Relaxed structures from a DFT study of these cases:
- MoCl5 adsorbed on a full inhibitor layer of N,N-dimethylaniline (bound by PhNMe2 → C8H10N* + ½ H2; 2.0 per nm²) on bare Mo(110)
- the reaction MoCl5 → MoCl4* + Cl* at a full inhibitor layer of N,N-dimethylaniline (bound by PhNMe2 → C8H10N* + ½ H2; 2.0 per nm²) on bare Mo(110)
- MoCl5 adsorbed on a full inhibitor layer of N,N-dimethylaniline (bound by PhNMe2 → C8H10N* + ½ H2; 2.0 per nm²), less one molecule per cell, on bare Mo(110)
- the reaction MoCl5 → MoCl4* + Cl* at a full inhibitor layer of N,N-dimethylaniline (bound by PhNMe2 → C8H10N* + ½ H2; 2.0 per nm²), less one molecule per cell, on bare Mo(110)

They can include metastable forms and reference structures, such as a clean host or a free molecule. Learned potentials proposed many of the starting structures, and made any amorphous part.

A slab (C24Cl5H30Mo89N3, net moment 2.9 μB), relaxed in r2SCAN+rVV10 with the first 44 atoms held:
151
Lattice="12.9631 0 0 -6.1003 11.8623 0 0 0 25" pbc="T T F"
Mo 6.482 0 6
Mo 9.15 0.539 6
Mo 11.819 1.078 6
Mo 1.525 1.618 6
Mo 4.194 2.157 6
Mo 6.863 2.696 6
Mo 9.532 3.235 6
Mo -0.762 3.774 6
Mo 1.906 4.314 6
Mo 4.575 4.853 6
Mo 7.244 5.392 6
Mo -3.05 5.931 6
Mo -0.381 6.47 6
Mo 2.288 7.01 6
Mo 4.957 7.549 6
Mo 7.625 8.088 6
Mo -2.669 8.627 6
Mo 0 9.166 6
Mo 2.669 9.706 6
Mo 5.338 10.245 6
Mo -4.957 10.784 6
Mo -2.288 11.323 6
Mo 0 0 8.223
Mo 2.669 0.539 8.223
Mo 5.338 1.078 8.223
Mo 8.007 1.618 8.223
Mo 10.676 2.157 8.223
Mo 0.381 2.696 8.223
Mo 3.05 3.235 8.223
Mo 5.719 3.774 8.223
Mo 8.388 4.314 8.223
Mo -1.906 4.853 8.223
Mo 0.763 5.392 8.223
Mo 3.431 5.931 8.223
Mo 6.1 6.47 8.223
Mo 8.769 7.01 8.223
Mo -1.525 7.549 8.223
Mo 1.144 8.088 8.223
Mo 3.813 8.627 8.223
Mo 6.482 9.166 8.223
Mo -3.813 9.706 8.223
Mo -1.144 10.245 8.223
Mo 1.525 10.784 8.223
Mo 4.194 11.323 8.223
Mo 6.879 2.674 10.442
Mo 9.541 3.263 10.441
Mo 1.877 4.313 10.435
Mo 7.239 5.401 10.447
Mo 7.623 8.085 10.441
Mo -2.686 8.628 10.446
Mo -0.015 9.153 10.437
Mo -4.963 10.786 10.433
Mo 9.167 0.55 10.457
Mo 11.807 1.096 10.458
Mo 1.557 1.61 10.476
Mo 4.215 2.166 10.476
Mo -0.757 3.785 10.456
Mo 4.537 4.859 10.45
Mo -3.023 5.945 10.462
Mo -0.377 6.476 10.455
Mo 2.261 7.027 10.462
Mo 4.939 7.57 10.452
Mo 2.663 9.71 10.481
Mo 5.352 10.248 10.469
Mo -2.294 11.343 10.468
Mo 0.376 11.838 10.476
Mo 0.046 0.01 12.632
Mo 2.7 0.536 12.602
Mo 8.056 1.626 12.573
Mo 5.895 3.755 12.602
Mo 8.461 4.304 12.585
Mo -1.899 4.878 12.609
Mo 3.471 5.848 12.57
Mo 6.061 6.449 12.628
Mo 1.163 8.083 12.587
Mo 6.435 9.143 12.608
Mo -3.845 9.699 12.623
Mo 1.493 10.803 12.577
Mo 5.33 1.06 12.735
Mo 10.706 2.117 12.684
Mo 0.453 2.727 12.71
Mo 3.087 3.249 12.725
Mo 0.711 5.413 12.677
Mo 8.698 6.99 12.653
Mo -1.531 7.603 12.655
Mo 3.852 8.678 12.684
Mo -1.167 10.24 12.708
Mo 4.176 11.296 12.674
C 6.924 0.971 14.515
C 9.476 5.39 14.459
C 5.069 9.65 14.517
C 0.899 1.13 14.638
C 5.268 2.809 14.637
C 3.567 4.64 14.611
C 5.985 5.166 14.599
C 4.628 5.667 14.582
C -3.162 7.845 14.624
C 11.577 0.235 14.708
H 6.168 9.583 14.702
C 3.855 3.215 14.783
C 6.304 3.786 14.805
H -2.446 5.261 14.814
C -1.761 7.65 14.844
Cl 2.354 8.224 14.799
C -0.916 8.79 14.824
C -3.755 9.166 14.818
C -2.875 10.289 14.834
C -6.077 11.859 14.815
H 1.941 0.98 14.93
N 5.585 1.428 14.944
H 7.743 1.636 14.874
C 11.029 1.58 14.851
C 0.418 2.477 14.872
C -1.007 2.673 14.867
H 6.75 5.879 14.884
N 8.943 6.718 14.858
C -1.441 10.119 14.877
N 4.569 11.006 14.855
H 8.9 4.645 15.02
H 0.991 11.855 14.981
H 2.642 4.924 15.105
Cl 0.493 5.567 15.213
H 4.459 6.559 15.179
H 0.081 8.646 15.204
H -3.264 11.215 15.238
H 7.251 3.516 15.253
H -1.349 3.606 15.294
H 4.654 8.964 15.252
H -4.711 9.24 15.315
H 7.262 10.988 15.332
H 10.101 1.72 15.386
H 1.031 3.169 15.433
H -1.41 6.779 15.372
H -0.845 10.864 15.372
H 3.254 2.715 15.541
H 2.998 10.241 16.022
H 9.288 0.134 16.109
C 3.72 11.051 16.061
C 8.306 6.774 16.201
H 7.476 7.48 16.214
C 5.206 1.098 16.34
H 4.14 0.89 16.419
H 7.924 5.793 16.472
H 5.765 0.234 16.69
Mo 2.286 6.519 16.725
H 9.057 7.073 16.936
H 5.447 1.95 16.982
H 4.342 10.932 16.953
Cl 4.285 7.493 17.554
Cl 0.779 7.901 17.805
Cl 2.365 4.564 17.985

A slab (C24Cl5H30Mo89N3, net moment 2.9 μB), relaxed in r2SCAN+rVV10 with the first 44 atoms held:
151
Lattice="12.9631 0 0 -6.1003 11.8623 0 0 0 25" pbc="T T F"
Mo 6.482 0 6
Mo 9.15 0.539 6
Mo 11.819 1.078 6
Mo 1.525 1.618 6
Mo 4.194 2.157 6
Mo 6.863 2.696 6
Mo 9.532 3.235 6
Mo -0.762 3.774 6
Mo 1.906 4.314 6
Mo 4.575 4.853 6
Mo 7.244 5.392 6
Mo -3.05 5.931 6
Mo -0.381 6.47 6
Mo 2.288 7.01 6
Mo 4.957 7.549 6
Mo 7.625 8.088 6
Mo -2.669 8.627 6
Mo 0 9.166 6
Mo 2.669 9.706 6
Mo 5.338 10.245 6
Mo -4.957 10.784 6
Mo -2.288 11.323 6
Mo 0 0 8.223
Mo 2.669 0.539 8.223
Mo 5.338 1.078 8.223
Mo 8.007 1.618 8.223
Mo 10.676 2.157 8.223
Mo 0.381 2.696 8.223
Mo 3.05 3.235 8.223
Mo 5.719 3.774 8.223
Mo 8.388 4.314 8.223
Mo -1.906 4.853 8.223
Mo 0.763 5.392 8.223
Mo 3.431 5.931 8.223
Mo 6.1 6.47 8.223
Mo 8.769 7.01 8.223
Mo -1.525 7.549 8.223
Mo 1.144 8.088 8.223
Mo 3.813 8.627 8.223
Mo 6.482 9.166 8.223
Mo -3.813 9.706 8.223
Mo -1.144 10.245 8.223
Mo 1.525 10.784 8.223
Mo 4.194 11.323 8.223
Mo 6.879 2.674 10.442
Mo 9.541 3.263 10.442
Mo 1.876 4.313 10.435
Mo 4.537 4.859 10.45
Mo 7.239 5.402 10.447
Mo 7.623 8.085 10.44
Mo -2.685 8.629 10.446
Mo -0.015 9.153 10.439
Mo -4.964 10.786 10.433
Mo 9.167 0.55 10.458
Mo 11.807 1.096 10.458
Mo 1.557 1.61 10.476
Mo 4.215 2.166 10.476
Mo -0.757 3.784 10.456
Mo -3.024 5.946 10.462
Mo -0.378 6.476 10.454
Mo 2.262 7.027 10.461
Mo 4.939 7.57 10.452
Mo 2.663 9.711 10.481
Mo 5.352 10.248 10.47
Mo -2.293 11.343 10.469
Mo 0.376 11.838 10.477
Mo 0.047 0.011 12.632
Mo 2.698 0.538 12.603
Mo 8.057 1.625 12.573
Mo 5.896 3.755 12.602
Mo 8.462 4.304 12.586
Mo -1.899 4.879 12.608
Mo 3.471 5.848 12.571
Mo 6.061 6.449 12.627
Mo 1.164 8.08 12.584
Mo 6.435 9.143 12.609
Mo -3.847 9.7 12.622
Mo 1.491 10.806 12.578
Mo 5.328 1.061 12.736
Mo 10.706 2.117 12.684
Mo 0.454 2.729 12.709
Mo 3.086 3.249 12.724
Mo 0.712 5.416 12.677
Mo 8.698 6.991 12.65
Mo -1.532 7.604 12.658
Mo 3.851 8.678 12.684
Mo -1.167 10.239 12.708
Mo 4.177 11.296 12.676
C 6.93 0.968 14.514
C 9.484 5.381 14.458
C 5.071 9.653 14.517
C 0.9 1.133 14.636
C 5.273 2.808 14.636
C 3.568 4.635 14.612
C 5.985 5.167 14.6
C 4.626 5.665 14.581
C -3.164 7.838 14.621
C 11.579 0.237 14.706
H 6.169 9.583 14.704
C 3.86 3.212 14.781
C 6.308 3.787 14.805
H -2.435 5.26 14.811
C -1.761 7.652 14.844
Cl 2.346 8.241 14.799
C -0.924 8.799 14.826
C -3.764 9.157 14.816
C -2.893 10.285 14.838
C -6.075 11.861 14.815
H 1.943 0.982 14.926
N 5.592 1.428 14.945
H 7.749 1.632 14.873
C 11.031 1.582 14.851
C 0.42 2.48 14.872
C -1.005 2.676 14.867
H 6.749 5.882 14.883
N 8.947 6.708 14.857
C -1.458 10.124 14.88
N 4.571 11.009 14.856
H 8.915 4.635 15.024
H 0.995 11.852 14.98
H 2.646 4.915 15.113
Cl 0.498 5.572 15.213
H 4.455 6.558 15.176
H 0.074 8.662 15.206
H 4.652 8.966 15.249
H -3.287 11.208 15.245
H 7.256 3.519 15.251
H -1.348 3.608 15.294
H -4.721 9.223 15.313
H 7.263 10.991 15.335
H 10.104 1.721 15.389
H 1.033 3.171 15.433
H -1.407 6.786 15.38
H -0.866 10.873 15.371
H 3.259 2.708 15.537
H 3.019 10.235 16.044
H 9.285 0.131 16.11
C 3.729 11.055 16.069
C 8.316 6.758 16.203
H 7.492 7.469 16.227
C 5.218 1.101 16.343
H 4.15 0.907 16.429
H 7.928 5.777 16.468
H 5.767 0.228 16.687
Mo 2.285 6.528 16.724
H 9.074 7.045 16.937
H 5.476 1.949 16.984
H 4.361 10.954 16.956
Cl 4.287 7.503 17.543
Cl 0.777 7.916 17.801
Cl 2.363 4.579 17.993

A slab (C24H30Mo88N3), relaxed in r2SCAN+rVV10 with the first 44 atoms held:
145
Lattice="12.9631 0 0 -6.1003 11.8623 0 0 0 25" pbc="T T F"
Mo 6.482 0 6
Mo 9.15 0.539 6
Mo 11.819 1.078 6
Mo 1.525 1.618 6
Mo 4.194 2.157 6
Mo 6.863 2.696 6
Mo 9.532 3.235 6
Mo -0.762 3.774 6
Mo 1.906 4.314 6
Mo 4.575 4.853 6
Mo 7.244 5.392 6
Mo -3.05 5.931 6
Mo -0.381 6.47 6
Mo 2.288 7.01 6
Mo 4.957 7.549 6
Mo 7.625 8.088 6
Mo -2.669 8.627 6
Mo 0 9.166 6
Mo 2.669 9.706 6
Mo 5.338 10.245 6
Mo -4.957 10.784 6
Mo -2.288 11.323 6
Mo 0 0 8.223
Mo 2.669 0.539 8.223
Mo 5.338 1.078 8.223
Mo 8.007 1.618 8.223
Mo 10.676 2.157 8.223
Mo 0.381 2.696 8.223
Mo 3.05 3.235 8.223
Mo 5.719 3.774 8.223
Mo 8.388 4.314 8.223
Mo -1.906 4.853 8.223
Mo 0.763 5.392 8.223
Mo 3.431 5.931 8.223
Mo 6.1 6.47 8.223
Mo 8.769 7.01 8.223
Mo -1.525 7.549 8.223
Mo 1.144 8.088 8.223
Mo 3.813 8.627 8.223
Mo 6.482 9.166 8.223
Mo -3.813 9.706 8.223
Mo -1.144 10.245 8.223
Mo 1.525 10.784 8.223
Mo 4.194 11.323 8.223
Mo 9.155 0.558 10.447
Mo -0.777 3.762 10.44
Mo 4.557 4.854 10.421
Mo 7.244 5.402 10.446
Mo 7.649 8.111 10.439
Mo -0.004 9.146 10.448
Mo -4.955 10.787 10.442
Mo 11.807 1.09 10.457
Mo 1.545 1.611 10.487
Mo 4.213 2.164 10.468
Mo 6.862 2.681 10.462
Mo 9.524 3.249 10.455
Mo 1.889 4.313 10.475
Mo -3.03 5.94 10.464
Mo -0.36 6.456 10.456
Mo 2.284 7.026 10.453
Mo 4.942 7.555 10.462
Mo -2.676 8.634 10.461
Mo 2.664 9.711 10.459
Mo 5.355 10.25 10.462
Mo -2.295 11.344 10.476
Mo 0.377 11.851 10.462
Mo 1.53 10.792 12.55
Mo 2.675 0.532 12.585
Mo 7.944 1.683 12.624
Mo 5.738 3.864 12.626
Mo 8.433 4.303 12.591
Mo -1.887 4.858 12.605
Mo 0.756 5.374 12.559
Mo 6.126 6.503 12.551
Mo -1.467 7.517 12.632
Mo 1.17 8.142 12.616
Mo 3.853 8.628 12.619
Mo 6.455 9.165 12.618
Mo 4.148 11.316 12.627
Mo -6.075 11.835 12.649
Mo 10.682 2.102 12.678
Mo 3.05 3.25 12.711
Mo 3.429 5.942 12.694
Mo 8.727 6.987 12.657
Mo -3.762 9.659 12.685
Mo -1.128 10.285 12.712
Mo 5.34 1.093 12.764
Mo 0.356 2.684 12.765
C 9.499 5.321 14.435
C 5.25 5.437 14.547
C 4.918 9.524 14.493
C 6.713 1.351 14.644
C -0.6 8.544 14.593
C 11.439 0.124 14.746
C 0.772 1.037 14.699
C 4.847 3.009 14.686
C -2.927 7.741 14.697
C 3.404 3.256 14.85
C 5.783 4.097 14.798
C 2.95 4.637 14.83
H -2.434 5.129 14.794
C 3.855 5.747 14.845
H 5.951 6.257 14.785
N 9.07 6.687 14.825
C -1.526 7.451 14.824
C -3.435 9.105 14.849
C -1.037 9.924 14.843
N 4.421 10.89 14.806
C 10.884 1.468 14.857
C 0.283 2.396 14.91
C -1.154 2.573 14.856
H 0.445 8.334 14.882
H 5.946 9.367 14.881
C -2.462 10.168 14.856
C 6.752 11.761 14.852
H 1.807 0.855 14.999
N 5.306 1.654 14.963
H 7.417 2.132 14.99
H 8.87 4.607 14.989
H 4.3 8.822 15.066
H 6.948 0.418 15.156
H 1.946 4.812 15.208
H -1.52 3.495 15.288
H 6.715 3.969 15.337
H -1.17 6.547 15.298
H 7.137 10.865 15.318
H -2.785 11.116 15.268
H 9.952 1.616 15.387
H 2.819 2.559 15.434
H 3.598 6.633 15.413
H -4.336 9.266 15.43
H -0.375 10.567 15.408
H 0.859 3.082 15.52
H 2.642 10.165 15.591
H 9.022 0.019 15.906
C 3.4 10.907 15.855
H 7.555 5.892 16.025
C 8.227 6.746 16.024
H 7.624 7.652 16.022
C 4.894 1.183 16.295
H 3.811 1.192 16.392
H 5.247 0.17 16.458
H 3.844 10.663 16.828
H 8.851 6.72 16.925
H 5.323 1.841 17.06

A slab (C24Cl5H30Mo89N3, net moment 2.2 μB), relaxed in r2SCAN+rVV10 with the first 44 atoms held:
151
Lattice="12.9631 0 0 -6.1003 11.8623 0 0 0 25" pbc="T T F"
Mo 6.482 0 6
Mo 9.15 0.539 6
Mo 11.819 1.078 6
Mo 1.525 1.618 6
Mo 4.194 2.157 6
Mo 6.863 2.696 6
Mo 9.532 3.235 6
Mo -0.762 3.774 6
Mo 1.906 4.314 6
Mo 4.575 4.853 6
Mo 7.244 5.392 6
Mo -3.05 5.931 6
Mo -0.381 6.47 6
Mo 2.288 7.01 6
Mo 4.957 7.549 6
Mo 7.625 8.088 6
Mo -2.669 8.627 6
Mo 0 9.166 6
Mo 2.669 9.706 6
Mo 5.338 10.245 6
Mo -4.957 10.784 6
Mo -2.288 11.323 6
Mo 0 0 8.223
Mo 2.669 0.539 8.223
Mo 5.338 1.078 8.223
Mo 8.007 1.618 8.223
Mo 10.676 2.157 8.223
Mo 0.381 2.696 8.223
Mo 3.05 3.235 8.223
Mo 5.719 3.774 8.223
Mo 8.388 4.314 8.223
Mo -1.906 4.853 8.223
Mo 0.763 5.392 8.223
Mo 3.431 5.931 8.223
Mo 6.1 6.47 8.223
Mo 8.769 7.01 8.223
Mo -1.525 7.549 8.223
Mo 1.144 8.088 8.223
Mo 3.813 8.627 8.223
Mo 6.482 9.166 8.223
Mo -3.813 9.706 8.223
Mo -1.144 10.245 8.223
Mo 1.525 10.784 8.223
Mo 4.194 11.323 8.223
Mo 9.166 0.551 10.448
Mo 11.815 1.088 10.447
Mo 6.874 2.687 10.439
Mo 9.54 3.255 10.443
Mo -0.75 3.773 10.447
Mo -0.388 6.459 10.45
Mo 7.619 8.085 10.449
Mo -2.68 8.612 10.441
Mo -0.017 9.167 10.41
Mo -4.95 10.773 10.441
Mo 0.379 11.852 10.45
Mo 1.555 1.611 10.48
Mo 4.215 2.174 10.468
Mo 1.889 4.322 10.466
Mo 4.534 4.854 10.457
Mo 7.23 5.411 10.458
Mo -3.044 5.934 10.485
Mo 2.254 7.022 10.479
Mo 4.919 7.547 10.477
Mo 2.657 9.714 10.459
Mo 5.354 10.248 10.453
Mo -2.294 11.335 10.461
Mo 1.13 8.108 12.547
Mo 2.676 0.555 12.588
Mo 8.048 1.604 12.551
Mo 5.887 3.75 12.595
Mo 8.505 4.26 12.64
Mo -1.926 4.842 12.586
Mo 6.085 6.433 12.625
Mo -1.486 7.546 12.615
Mo 6.425 9.154 12.586
Mo -1.156 10.207 12.608
Mo 1.468 10.82 12.574
Mo 4.174 11.302 12.636
Mo -6.064 11.832 12.621
Mo 5.288 1.039 12.675
Mo 10.734 2.093 12.677
Mo 0.445 2.709 12.733
Mo 0.682 5.357 12.7
Mo 3.434 5.864 12.741
Mo 8.717 7.041 12.709
Mo 3.881 8.695 12.652
Mo -3.814 9.727 12.683
Mo 3.08 3.273 12.751
H -1.276 6.612 14.362
C 7.003 0.859 14.452
C 9.623 4.896 14.546
Cl 2.56 7.659 14.48
C 4.997 9.589 14.508
C 0.894 1.002 14.623
C 5.316 2.684 14.626
C 6.018 5.045 14.599
C 11.526 0.18 14.722
C 4.657 5.525 14.695
C -3.286 7.351 14.718
C -1.234 8.8 14.658
H 6.089 9.53 14.703
C -2.112 9.95 14.72
C 3.903 3.087 14.805
C 6.358 3.664 14.777
C 3.598 4.512 14.758
H -2.244 4.951 14.754
H 6.799 5.76 14.838
C -4.117 8.53 14.834
N 4.503 10.958 14.814
C 6.827 11.768 14.801
H 1.932 0.784 14.913
N 5.637 1.286 14.863
H 7.783 1.479 14.943
C 11.019 1.535 14.867
C 0.447 2.357 14.895
C -0.968 2.587 14.911
C -1.824 7.455 14.915
C -3.522 9.815 14.922
H 1.028 11.704 14.857
N 8.985 6.14 14.998
H -0.209 8.942 15.002
H -1.691 10.891 15.042
H 7.327 3.394 15.173
H 9.311 4.086 15.215
H 7.853 8.408 15.242
H 2.725 4.805 15.326
Cl 0.499 5.514 15.325
H 4.515 6.393 15.331
H 4.569 8.92 15.254
H 7.157 10.875 15.307
H 10.098 1.703 15.411
H 1.079 3.041 15.446
H -1.27 3.52 15.359
H 3.294 2.504 15.491
H -4.029 10.6 15.461
H 2.795 10.202 15.75
C 3.548 10.971 15.929
H 9.156 0.073 16.001
C 5.268 0.834 16.219
H 4.188 0.853 16.359
C 8.404 6.072 16.362
H -0.476 11.68 16.381
H 7.909 5.114 16.499
H 7.675 6.866 16.512
Mo -0.86 7.134 16.789
H 4.067 10.757 16.869
H 5.737 1.493 16.957
H 9.194 6.177 17.107
Cl 1.046 8.324 17.392
Cl -1.46 5.225 17.922
Cl -2.333 8.55 17.912

A slab (C16Cl5H20Mo89N2, net moment 1 μB), relaxed in r2SCAN+rVV10 with the first 44 atoms held:
132
Lattice="12.9631 0 0 -6.1003 11.8623 0 0 0 25" pbc="T T F"
Mo 6.482 0 6
Mo 9.15 0.539 6
Mo 11.819 1.078 6
Mo 1.525 1.618 6
Mo 4.194 2.157 6
Mo 6.863 2.696 6
Mo 9.532 3.235 6
Mo -0.762 3.774 6
Mo 1.906 4.314 6
Mo 4.575 4.853 6
Mo 7.244 5.392 6
Mo -3.05 5.931 6
Mo -0.381 6.47 6
Mo 2.288 7.01 6
Mo 4.957 7.549 6
Mo 7.625 8.088 6
Mo -2.669 8.627 6
Mo 0 9.166 6
Mo 2.669 9.706 6
Mo 5.338 10.245 6
Mo -4.957 10.784 6
Mo -2.288 11.323 6
Mo 0 0 8.223
Mo 2.669 0.539 8.223
Mo 5.338 1.078 8.223
Mo 8.007 1.618 8.223
Mo 10.676 2.157 8.223
Mo 0.381 2.696 8.223
Mo 3.05 3.235 8.223
Mo 5.719 3.774 8.223
Mo 8.388 4.314 8.223
Mo -1.906 4.853 8.223
Mo 0.763 5.392 8.223
Mo 3.431 5.931 8.223
Mo 6.1 6.47 8.223
Mo 8.769 7.01 8.223
Mo -1.525 7.549 8.223
Mo 1.144 8.088 8.223
Mo 3.813 8.627 8.223
Mo 6.482 9.166 8.223
Mo -3.813 9.706 8.223
Mo -1.144 10.245 8.223
Mo 1.525 10.784 8.223
Mo 4.194 11.323 8.223
Mo 9.167 0.56 10.448
Mo 4.196 2.153 10.437
Mo 6.874 2.676 10.444
Mo -0.778 3.763 10.433
Mo 4.549 4.86 10.449
Mo 7.253 5.413 10.446
Mo 0.004 9.146 10.443
Mo -4.943 10.794 10.448
Mo 11.812 1.092 10.457
Mo 1.552 1.613 10.496
Mo 9.527 3.25 10.462
Mo 1.881 4.304 10.473
Mo -3.03 5.944 10.469
Mo -0.365 6.464 10.452
Mo 2.288 7.025 10.455
Mo 4.95 7.563 10.455
Mo 7.639 8.098 10.454
Mo -2.674 8.637 10.459
Mo 2.675 9.714 10.458
Mo 5.364 10.25 10.459
Mo -2.287 11.352 10.484
Mo 0.378 11.845 10.46
Mo 5.713 3.768 12.506
Mo 0.732 5.389 12.538
Mo 1.532 10.777 12.537
Mo 8.017 1.663 12.605
Mo 8.443 4.316 12.607
Mo -1.893 4.87 12.599
Mo 3.433 5.985 12.628
Mo 6.105 6.473 12.591
Mo -1.473 7.561 12.649
Mo 1.17 8.144 12.604
Mo 3.845 8.604 12.61
Mo 6.473 9.147 12.621
Mo 4.164 11.297 12.633
Mo -6.055 11.853 12.633
Mo 2.73 0.615 12.663
Mo 5.36 1.109 12.725
Mo 10.69 2.101 12.687
Mo 0.343 2.706 12.749
Mo 3.063 3.273 12.721
Mo 8.755 7.003 12.68
Mo -3.772 9.693 12.65
Mo -1.135 10.278 12.725
C 4.9 9.609 14.445
C 9.562 5.34 14.451
Cl 6.309 4.894 14.586
C 11.416 0.192 14.725
C 0.755 1.079 14.677
H -2.336 5.198 14.739
C -2.94 7.76 14.677
C -0.655 8.684 14.682
C -1.528 7.543 14.839
C -3.504 9.099 14.826
C -2.599 10.203 14.844
N 4.403 10.96 14.794
C 6.73 11.809 14.818
Cl 6.741 1.332 14.872
C 10.881 1.539 14.88
C 0.274 2.43 14.913
C -1.147 2.624 14.922
Mo 4.779 2.9 14.948
Cl 3.002 4.675 14.854
N 9.099 6.681 14.859
H 4.233 8.885 14.944
H 5.902 9.408 14.875
C -1.164 10.035 14.878
H 1.777 0.916 15.017
H 9.006 4.6 15.037
H 0.39 8.514 14.974
H -2.957 11.14 15.248
H -1.505 3.555 15.339
H -1.141 6.653 15.314
H 7.1 10.933 15.332
H 9.922 1.689 15.358
H 0.915 3.125 15.442
H -4.441 9.208 15.359
H -0.576 10.771 15.415
H 2.635 10.209 15.59
C 3.376 10.968 15.846
H 8.976 0.067 15.885
H 7.478 7.444 16
C 8.318 6.762 16.119
Cl 3.586 1.301 16.236
H 7.924 5.782 16.371
H 3.829 10.742 16.816
H 8.97 7.107 16.924
Cl 5.461 3.627 17.188

A slab (C16Cl5H20Mo89N2), relaxed in r2SCAN+rVV10 with the first 44 atoms held:
132
Lattice="12.9631 0 0 -6.1003 11.8623 0 0 0 25" pbc="T T F"
Mo 6.482 0 6
Mo 9.15 0.539 6
Mo 11.819 1.078 6
Mo 1.525 1.618 6
Mo 4.194 2.157 6
Mo 6.863 2.696 6
Mo 9.532 3.235 6
Mo -0.762 3.774 6
Mo 1.906 4.314 6
Mo 4.575 4.853 6
Mo 7.244 5.392 6
Mo -3.05 5.931 6
Mo -0.381 6.47 6
Mo 2.288 7.01 6
Mo 4.957 7.549 6
Mo 7.625 8.088 6
Mo -2.669 8.627 6
Mo 0 9.166 6
Mo 2.669 9.706 6
Mo 5.338 10.245 6
Mo -4.957 10.784 6
Mo -2.288 11.323 6
Mo 0 0 8.223
Mo 2.669 0.539 8.223
Mo 5.338 1.078 8.223
Mo 8.007 1.618 8.223
Mo 10.676 2.157 8.223
Mo 0.381 2.696 8.223
Mo 3.05 3.235 8.223
Mo 5.719 3.774 8.223
Mo 8.388 4.314 8.223
Mo -1.906 4.853 8.223
Mo 0.763 5.392 8.223
Mo 3.431 5.931 8.223
Mo 6.1 6.47 8.223
Mo 8.769 7.01 8.223
Mo -1.525 7.549 8.223
Mo 1.144 8.088 8.223
Mo 3.813 8.627 8.223
Mo 6.482 9.166 8.223
Mo -3.813 9.706 8.223
Mo -1.144 10.245 8.223
Mo 1.525 10.784 8.223
Mo 4.194 11.323 8.223
Mo 4.217 2.164 10.446
Mo 6.895 2.687 10.426
Mo -0.765 3.778 10.446
Mo 4.557 4.868 10.445
Mo -0.383 6.466 10.438
Mo 2.679 9.711 10.449
Mo -4.95 10.794 10.447
Mo 0.386 11.835 10.433
Mo 9.163 0.564 10.455
Mo 11.816 1.088 10.464
Mo 1.535 1.597 10.468
Mo 9.543 3.264 10.459
Mo 1.9 4.325 10.485
Mo 7.25 5.39 10.465
Mo -3.045 5.935 10.481
Mo 2.268 7.019 10.453
Mo 4.947 7.539 10.478
Mo 7.627 8.099 10.46
Mo -2.69 8.636 10.457
Mo -0.005 9.144 10.45
Mo 5.368 10.258 10.451
Mo -2.302 11.333 10.469
Mo 8.007 1.615 12.528
Mo 2.683 0.54 12.623
Mo 5.363 1.075 12.582
Mo 3.093 3.268 12.641
Mo 5.794 3.771 12.568
Mo -1.897 4.888 12.613
Mo 0.77 5.348 12.615
Mo 6.062 6.498 12.641
Mo -1.488 7.558 12.636
Mo 1.154 8.161 12.574
Mo 3.783 8.669 12.567
Mo 6.465 9.203 12.603
Mo 1.515 10.821 12.554
Mo 0.06 0.013 12.668
Mo 10.718 2.132 12.687
Mo 0.373 2.711 12.743
Mo 8.438 4.321 12.686
Mo 3.409 5.978 12.746
Mo 8.695 6.998 12.666
Mo -3.777 9.689 12.683
Mo -1.12 10.271 12.701
Mo 4.158 11.316 12.65
C 4.792 9.755 14.416
C 9.573 5.353 14.487
Cl 3.993 1.711 14.634
C -0.641 8.664 14.639
C 11.361 0.308 14.731
Mo 4.403 4.293 14.683
H -2.305 5.291 14.716
C -2.947 7.79 14.721
C 0.725 1.102 14.823
N 9.083 6.711 14.83
C -1.54 7.542 14.831
H 5.799 9.52 14.819
N 4.325 11.098 14.797
C 12.764 0.01 14.87
C 10.866 1.667 14.897
C 0.287 2.469 14.937
C -1.127 2.722 14.914
Cl 6.825 3.491 14.879
Cl 1.988 5.521 14.864
Cl 4.982 6.637 14.934
H 0.401 8.476 14.931
H 4.107 9.043 14.896
C -3.48 9.139 14.87
C -1.124 10.024 14.874
C -2.547 10.221 14.911
H 1.725 0.893 15.178
H 9.106 4.651 15.181
H -1.446 3.676 15.307
H -1.153 6.656 15.315
H -2.896 11.157 15.324
H 9.917 1.846 15.382
H 0.946 3.193 15.403
H -4.423 9.278 15.383
H -0.485 10.747 15.368
H 6.979 10.961 15.359
H 2.55 10.344 15.564
H 8.823 0.226 15.741
C 3.255 11.143 15.801
H 7.502 5.9 15.928
C 8.189 6.738 15.999
H 7.603 7.652 16.01
H 3.667 10.998 16.805
H 8.782 6.661 16.917
Cl 4.119 3.948 17.048
